Relaxed point defects in TaHf2C3 (C2/m)

Each is one defect in a periodic cell, named by the atoms that it adds and removes. Nearby atoms may have rearranged, and its site needn't be the most stable one. Unless it was free, the lattice is the bulk crystal's, which may come from another functional.

One C vacancy (C35Hf24Ta12), relaxed in r2SCAN:
71
Lattice="0 9.6974 0 -6.5308 -4.8487 -5.2888 -3.7292 0 10.5746" pbc="T T T"
C -5.586 -1.65 -4.002
C -5.586 1.65 -4.002
Hf -4.628 -3.182 -2.582
Hf -7.461 -1.619 -2.65
Hf -4.669 0 -2.649
Hf -7.461 1.619 -2.65
Hf -4.628 3.182 -2.582
C -6.54 -3.214 -1.295
C -3.753 -1.65 -1.299
C -6.505 0 -1.282
C -3.753 1.65 -1.299
C -6.54 3.214 -1.295
C -3.713 4.849 -1.287
Ta -8.389 -3.228 0.002
Ta -5.613 -1.608 0.01
Hf -2.787 0 -0.004
Ta -5.613 1.608 0.01
Ta -8.389 3.228 0.002
Ta -2.821 3.247 0.024
Hf -5.597 4.849 -0.008
Ta -2.821 6.45 0.024
C -7.446 -1.638 1.288
C -4.687 0 1.281
C -7.446 1.638 1.288
C -1.84 1.632 1.285
C -4.648 3.211 1.289
C -7.49 4.849 1.281
C -1.9 4.849 1.288
C -4.648 6.486 1.289
C -1.84 8.065 1.285
Hf -9.312 -1.604 2.622
Hf -3.735 -1.614 2.637
Hf -6.526 0 2.644
Hf -9.312 1.604 2.622
Hf -3.735 1.614 2.637
Hf -6.528 3.234 2.636
Hf -6.528 6.463 2.636
Hf -0.971 0 2.68
Hf -9.325 4.849 2.658
Hf -3.735 4.849 2.657
C -8.415 -3.215 4.01
C -5.609 -1.637 4.001
C -8.362 0 4.003
C -2.747 0 3.98
C -5.609 1.637 4.001
C -8.415 3.215 4.01
C -2.813 3.211 3.999
C -5.597 4.849 4.023
C -2.813 6.486 3.999
Ta -7.467 -1.63 5.293
Hf -10.254 0 5.289
Hf -4.655 0 5.277
Ta -7.467 1.63 5.293
Ta -4.65 3.224 5.29
Hf -7.408 4.849 5.264
Hf -1.866 4.849 5.285
Ta -4.65 6.473 5.29
C -6.552 0 6.565
C -3.717 1.639 6.57
C -6.523 3.212 6.574
C -3.757 4.849 6.568
C -6.523 6.485 6.574
C -3.717 8.058 6.57
Hf -5.588 -1.601 7.908
Hf -5.588 1.601 7.908
Hf -5.602 4.849 7.93
C -4.621 0 9.308
C -4.662 3.195 9.294
C -4.662 6.502 9.294
Ta -3.784 1.718 10.499
Ta -3.784 7.98 10.499
